Relaxed structures from a DFT study of the gas-phase reaction Hf(N(CH3)2)4 + SiH(NH2)3 → HfH(N(CH3)2)3 + Si(NH2)3(N(CH3)2); second reactant: a molecular model of a hydride on nitride, surface modeled: silicon nitride

They can include metastable forms and fragments. Learned potentials proposed many of the starting structures.

The reactants' complex (8 C, 31 H, 1 Hf, 7 N and 1 Si atoms, singlet), relaxed in ωB97X-D3(BJ):
48
pbc="F F F"
Hf -0.052 -0.4 0.201
C 2.952 -0.507 -0.699
H 3.76 -1 -0.121
H 2.875 0.526 -0.325
H 3.296 -0.456 -1.753
N 1.695 -1.209 -0.561
C 1.828 -2.591 -0.979
H 2.117 -2.675 -2.048
H 2.604 -3.123 -0.392
H 0.883 -3.134 -0.84
C 1.837 0.263 2.561
H 1.938 -0.255 3.536
H 2.488 -0.261 1.848
H 2.237 1.29 2.699
N 0.459 0.27 2.102
C -0.393 0.879 3.099
H -0.188 1.963 3.231
H -1.456 0.766 2.841
H -0.252 0.408 4.093
C -1.607 -2.457 1.935
H -2.71 -2.428 2.066
H -1.281 -3.487 2.188
H -1.159 -1.779 2.676
N -1.208 -2.082 0.591
C -1.769 -2.993 -0.381
H -2.881 -2.972 -0.392
H -1.477 -4.044 -0.176
H -1.421 -2.757 -1.399
C 0.785 2.765 -0.034
H 0.174 2.792 0.877
H 1.828 2.572 0.267
H 0.732 3.758 -0.514
N 0.315 1.703 -0.931
C 1.084 1.745 -2.182
H 2.162 1.789 -1.971
H 0.82 2.631 -2.787
H 0.907 0.846 -2.786
N -1.282 -0.095 -1.743
H -2.157 -0.602 -1.802
H -0.801 -0.249 -2.621
Si -1.502 1.752 -1.23
H -1.67 3.185 -0.732
N -2.051 1.015 0.322
H -2.293 1.687 1.037
H -2.762 0.294 0.296
N -2.289 2.127 -2.715
H -2.628 3.058 -2.895
H -2.486 1.477 -3.459
